Relaxed structures from a DFT study of one Ni atom on free-standing pristine monolayer 1H-MoS2, at 2% biaxial tension

They can include metastable forms and reference structures, such as a clean host or a free molecule. Learned potentials proposed many of the starting structures, and made any amorphous part.

A slab (Mo27NiS54, net moment 2 μB), relaxed in r2SCAN+rVV10:
82
Lattice="14.5613 8.407 0 -14.5613 8.407 0 0 0 17" pbc="T T F"
S -1.619 0.936 6.51
S 1.619 0.935 6.5
S -3.238 3.736 6.494
S 0 3.736 6.494
S 3.235 3.735 6.493
S 6.472 3.737 6.491
S -11.326 6.54 6.494
S -8.09 6.538 6.489
S -4.855 6.54 6.489
S -1.619 6.537 6.491
S 1.617 6.54 6.489
S 4.852 6.538 6.49
S 8.088 6.54 6.494
S 11.323 6.538 6.509
S -9.71 9.342 6.493
S -6.474 9.341 6.489
S -3.236 9.341 6.492
S -0.002 9.341 6.492
S 3.236 9.341 6.489
S 6.471 9.342 6.493
S 9.704 9.342 6.5
S -4.854 12.142 6.493
S -1.619 12.141 6.5
S 1.616 12.142 6.493
S 4.851 12.144 6.491
S 8.088 12.142 6.493
S 0 14.945 6.509
Mo -3.25 1.875 8.038
Mo 0.012 1.875 8.039
Mo 3.238 1.87 8.035
Mo -8.091 4.671 8.028
Mo -4.856 4.674 8.028
Mo -1.619 4.671 8.031
Mo 1.618 4.674 8.028
Mo 4.853 4.671 8.028
Mo 8.088 4.67 8.03
Mo -12.932 7.481 8.038
Mo -9.705 7.472 8.028
Mo -6.473 7.473 8.026
Mo -3.237 7.472 8.027
Mo -0.001 7.472 8.027
Mo 3.235 7.473 8.026
Mo 6.467 7.472 8.028
Mo 9.694 7.481 8.038
Mo 12.942 7.473 8.012
Mo -8.09 10.275 8.028
Mo -4.857 10.272 8.028
Mo -1.619 10.271 8.034
Mo 1.619 10.272 8.028
Mo 4.852 10.275 8.028
Mo 8.085 10.277 8.034
Mo -3.236 13.063 8.038
Mo -0.001 13.062 8.038
Mo 3.235 13.077 8.031
S 1.624 0.938 9.575
S -1.619 0.983 9.624
S -6.475 3.741 9.566
S -3.242 3.747 9.568
S 0.004 3.747 9.569
S 3.237 3.741 9.566
S 6.47 3.736 9.565
S -11.315 6.538 9.568
S -8.088 6.539 9.564
S -4.856 6.542 9.564
S -1.619 6.54 9.564
S 1.618 6.541 9.564
S 4.85 6.539 9.564
S 8.077 6.538 9.568
S 11.282 6.514 9.624
S -9.704 9.341 9.566
S -6.474 9.339 9.564
S -3.239 9.337 9.566
S 0.002 9.337 9.566
S 3.236 9.339 9.564
S 6.466 9.341 9.566
S 9.698 9.346 9.575
S -4.861 12.134 9.568
S -1.619 12.134 9.575
S 1.623 12.134 9.568
S 4.854 12.143 9.565
S 0.042 14.921 9.624
Ni 12.942 7.472 10.511

A slab (Mo27NiS54, net moment 2 μB), relaxed in r2SCAN+rVV10:
82
Lattice="14.5613 8.407 0 -14.5613 8.407 0 0 0 17" pbc="T T F"
S -6.478 3.739 6.664
S -3.235 3.736 6.683
S -0.001 3.714 6.714
S 3.233 3.736 6.683
S 6.475 3.739 6.664
S -11.346 6.55 6.714
S -8.101 6.543 6.671
S -4.858 6.54 6.66
S -1.618 6.528 6.671
S 1.615 6.528 6.671
S 4.855 6.539 6.66
S 8.099 6.543 6.671
S 11.344 6.55 6.714
S -9.71 9.34 6.683
S -6.471 9.343 6.66
S -3.236 9.338 6.66
S -0.001 9.336 6.665
S 3.234 9.338 6.66
S 6.468 9.343 6.66
S 9.707 9.34 6.683
S -1.619 12.145 6.684
S 1.617 12.145 6.683
S -4.846 12.15 6.671
S 4.844 12.15 6.671
S -1.605 0.926 6.777
S 1.603 0.926 6.777
S -0.001 14.962 6.777
Mo -3.266 1.885 8.231
Mo 3.264 1.885 8.231
Mo -8.093 4.671 8.204
Mo -4.864 4.679 8.204
Mo -1.623 4.678 8.227
Mo 1.62 4.678 8.227
Mo 4.861 4.679 8.204
Mo 8.09 4.671 8.204
Mo -9.701 7.472 8.227
Mo -6.472 7.475 8.199
Mo -3.24 7.472 8.199
Mo -0.001 7.471 8.204
Mo 3.237 7.472 8.199
Mo 6.47 7.475 8.199
Mo 9.698 7.472 8.227
Mo -8.079 10.278 8.204
Mo -4.853 10.274 8.199
Mo -1.622 10.263 8.204
Mo 1.62 10.263 8.204
Mo 4.851 10.273 8.199
Mo 8.077 10.278 8.204
Mo -0.001 13.044 8.232
Mo -3.241 13.071 8.227
Mo 3.239 13.071 8.227
Mo -0.001 1.898 8.309
Mo -12.919 7.458 8.309
Mo 12.916 7.458 8.309
S -6.479 3.74 9.74
S 6.477 3.74 9.74
S -8.076 6.535 9.746
S -4.859 6.546 9.737
S 4.857 6.546 9.737
S 8.074 6.535 9.746
S -1.623 6.553 9.746
S 1.621 6.553 9.746
S -6.464 9.341 9.737
S -3.241 9.334 9.737
S -0.001 9.333 9.74
S 3.239 9.333 9.737
S 6.462 9.341 9.737
S -4.865 12.133 9.746
S 4.863 12.132 9.746
S -3.262 3.766 9.755
S -0.001 3.783 9.793
S 3.26 3.766 9.755
S -11.286 6.515 9.793
S 11.284 6.515 9.792
S -9.67 9.348 9.755
S 9.668 9.348 9.755
S -1.632 12.107 9.755
S 1.63 12.107 9.756
S -1.743 1.006 9.889
S 1.741 1.006 9.89
S -0.001 14.803 9.89
Ni -0.001 0.001 10.34

A slab (Mo27NiS54), relaxed in r2SCAN+rVV10:
82
Lattice="14.5613 8.407 0 -14.5613 8.407 0 0 0 17" pbc="T T F"
S -6.452 3.726 6.494
S -3.22 3.727 6.5
S 0.019 3.727 6.509
S 3.257 3.727 6.5
S -8.072 6.528 6.492
S -4.835 6.526 6.494
S -1.601 6.528 6.494
S 1.638 6.528 6.494
S 4.873 6.526 6.494
S 8.109 6.528 6.493
S -12.923 9.328 6.509
S -9.688 9.331 6.494
S -6.452 9.329 6.491
S -3.217 9.331 6.491
S 0.019 9.329 6.493
S 3.254 9.331 6.491
S 6.489 9.329 6.491
S 9.725 9.331 6.494
S 12.96 9.329 6.509
S -8.072 12.133 6.494
S -4.836 12.132 6.491
S -1.598 12.132 6.494
S 1.635 12.132 6.494
S 4.874 12.131 6.491
S -3.217 14.933 6.494
S 0.019 14.931 6.5
S 3.254 14.933 6.494
Mo -3.23 1.865 8.038
Mo 0.019 1.857 8.011
Mo -8.072 4.659 8.029
Mo -4.838 4.661 8.035
Mo -1.612 4.666 8.038
Mo 1.65 4.666 8.038
Mo 4.876 4.661 8.035
Mo -9.688 7.461 8.031
Mo -6.453 7.462 8.029
Mo -3.219 7.465 8.029
Mo 0.019 7.462 8.031
Mo 3.256 7.465 8.029
Mo 6.49 7.462 8.029
Mo 9.726 7.461 8.031
Mo -11.294 10.271 8.038
Mo -8.067 10.263 8.029
Mo -4.835 10.264 8.028
Mo -1.6 10.263 8.029
Mo 1.637 10.263 8.029
Mo 4.872 10.264 8.028
Mo 8.104 10.263 8.029
Mo -6.453 13.066 8.029
Mo -3.22 13.063 8.029
Mo 0.019 13.062 8.035
Mo 3.257 13.063 8.029
Mo -1.599 15.853 8.038
Mo 1.636 15.854 8.038
S -3.224 3.729 9.575
S 3.262 3.729 9.575
S 0.019 3.774 9.623
S -8.07 6.527 9.566
S -4.837 6.531 9.567
S -1.604 6.537 9.569
S 1.642 6.537 9.569
S 4.874 6.531 9.567
S 8.107 6.527 9.566
S -12.882 9.305 9.622
S -9.678 9.329 9.569
S -6.45 9.329 9.565
S -3.218 9.332 9.565
S 0.019 9.331 9.566
S 3.256 9.332 9.566
S 6.487 9.329 9.566
S 9.715 9.329 9.569
S 12.919 9.305 9.623
S -8.067 12.132 9.567
S -4.837 12.13 9.565
S -1.602 12.128 9.567
S 1.639 12.128 9.567
S 4.874 12.13 9.565
S 8.104 12.132 9.567
S -3.224 14.925 9.569
S 0.019 14.926 9.575
S 3.261 14.925 9.568
Ni 0.019 1.857 10.509

A slab (Mo27NiS54, net moment 2 μB), relaxed in r2SCAN+rVV10:
82
Lattice="14.5613 8.407 0 -14.5613 8.407 0 0 0 17" pbc="T T F"
S 1.597 0.945 6.714
S -6.472 3.735 6.684
S 3.233 3.735 6.684
S 6.473 3.738 6.66
S -11.335 6.545 6.671
S -8.096 6.541 6.665
S -4.854 6.538 6.684
S -1.619 6.516 6.714
S 1.615 6.538 6.684
S 4.857 6.541 6.665
S 8.097 6.545 6.671
S 11.324 6.54 6.684
S -9.719 9.345 6.671
S -6.476 9.342 6.66
S -3.236 9.33 6.671
S -0.003 9.33 6.671
S 3.238 9.342 6.66
S 6.48 9.345 6.671
S 9.725 9.352 6.714
S -4.854 12.14 6.66
S -1.619 12.138 6.665
S 1.616 12.14 6.66
S 4.85 12.145 6.66
S -0.001 14.947 6.684
S -1.619 0.95 6.777
S -3.223 3.728 6.777
S -0.015 3.728 6.777
Mo -4.884 4.687 8.232
Mo 1.646 4.687 8.232
Mo 4.864 4.674 8.204
Mo -9.71 7.474 8.204
Mo -6.482 7.481 8.204
Mo -3.24 7.48 8.227
Mo 0.002 7.48 8.227
Mo 3.243 7.481 8.204
Mo 6.472 7.474 8.204
Mo 9.702 7.466 8.227
Mo -11.319 10.274 8.227
Mo -8.09 10.278 8.199
Mo -4.857 10.274 8.199
Mo -1.619 10.273 8.204
Mo 1.619 10.274 8.199
Mo 4.852 10.278 8.199
Mo 8.08 10.274 8.227
Mo -6.471 13.076 8.199
Mo -3.24 13.066 8.204
Mo 0.002 13.066 8.204
Mo 3.232 13.076 8.199
Mo 6.459 13.081 8.204
Mo -1.619 15.846 8.232
Mo 1.621 15.873 8.227
Mo 0.024 1.853 8.309
Mo -1.619 4.7 8.309
Mo 11.298 10.26 8.309
S -8.097 6.542 9.74
S 4.859 6.542 9.74
S 8.078 6.528 9.746
S -9.694 9.338 9.746
S -6.477 9.349 9.737
S 3.239 9.349 9.737
S 6.456 9.338 9.746
S -3.241 9.355 9.746
S 0.003 9.355 9.746
S -8.082 12.143 9.737
S -4.859 12.136 9.737
S -1.619 12.136 9.74
S 1.621 12.136 9.737
S 4.844 12.143 9.737
S 3.245 14.935 9.746
S 3.273 3.743 9.756
S -4.88 6.568 9.756
S -1.619 6.585 9.793
S 1.642 6.568 9.756
S -12.904 9.318 9.793
S 9.666 9.318 9.793
S 8.05 12.15 9.756
S -3.25 14.909 9.756
S 0.012 14.909 9.756
S -3.361 3.808 9.89
S 0.123 3.808 9.89
S 12.942 9.197 9.89
Ni -1.619 2.802 10.34

A slab (Mo27NiS54, net moment 2 μB), relaxed in r2SCAN+rVV10:
82
Lattice="14.5613 8.407 0 -14.5613 8.407 0 0 0 17" pbc="T T F"
S -1.664 6.614 6.943
S 1.559 6.695 6.894
S -12.634 9.221 6.917
S -9.432 9.183 6.882
S 9.53 9.283 6.931
S 3.104 3.621 7.03
S -3.331 3.745 6.975
S -0.078 3.799 6.978
S -8 6.448 6.952
S -4.839 6.538 6.96
S 4.778 6.482 6.967
S 8.008 6.503 6.96
S 11.254 6.545 6.967
S -6.381 9.322 6.956
S 6.379 9.288 6.955
S 12.699 9.326 6.951
S -3.225 9.389 6.954
S -0.039 9.416 6.958
S 3.189 9.364 6.96
S -8.124 12.117 6.967
S 4.849 12.104 6.956
S 8.058 12.089 6.959
S -4.877 12.16 6.961
S -1.631 12.209 6.963
S 1.595 12.178 6.964
S 3.326 14.879 6.965
S -0.011 15.03 6.983
Ni -1.01 2.245 8.499
Mo 1.344 2.484 8.499
Mo 4.8 4.617 8.5
Mo -4.909 4.665 8.5
Mo 8.045 4.65 8.5
Mo -1.729 4.794 8.5
Mo 1.518 4.987 8.5
Mo -12.829 7.417 8.5
Mo -9.563 7.377 8.5
Mo -6.424 7.447 8.5
Mo 6.387 7.428 8.5
Mo -3.243 7.526 8.5
Mo 3.179 7.5 8.5
Mo 9.602 7.451 8.5
Mo 12.851 7.492 8.5
Mo -0.047 7.557 8.5
Mo -10.912 9.983 8.5
Mo -7.982 10.225 8.5
Mo 7.979 10.216 8.5
Mo 11.066 10.22 8.5
Mo -4.822 10.295 8.5
Mo -1.635 10.342 8.5
Mo 1.581 10.315 8.5
Mo 4.807 10.254 8.5
Mo 3.257 13.042 8.5
Mo 6.479 13.014 8.5
Mo -3.274 13.102 8.5
Mo -0.012 13.138 8.5
S 3.104 3.621 9.969
S -3.331 3.745 10.024
S -0.078 3.798 10.021
S -8 6.448 10.048
S -4.839 6.538 10.039
S 4.778 6.482 10.033
S 8.008 6.503 10.04
S 11.254 6.545 10.034
S -6.381 9.322 10.044
S 6.379 9.288 10.046
S 12.7 9.327 10.048
S -3.225 9.389 10.046
S -0.039 9.416 10.042
S 3.189 9.364 10.04
S -8.124 12.117 10.033
S 4.849 12.104 10.044
S 8.058 12.089 10.041
S -4.877 12.16 10.04
S -1.632 12.209 10.038
S 1.595 12.178 10.036
S 3.326 14.879 10.035
S -0.011 15.03 10.017
S -1.664 6.613 10.056
S 1.559 6.694 10.106
S -12.635 9.222 10.083
S -9.432 9.183 10.118
S 9.53 9.284 10.069
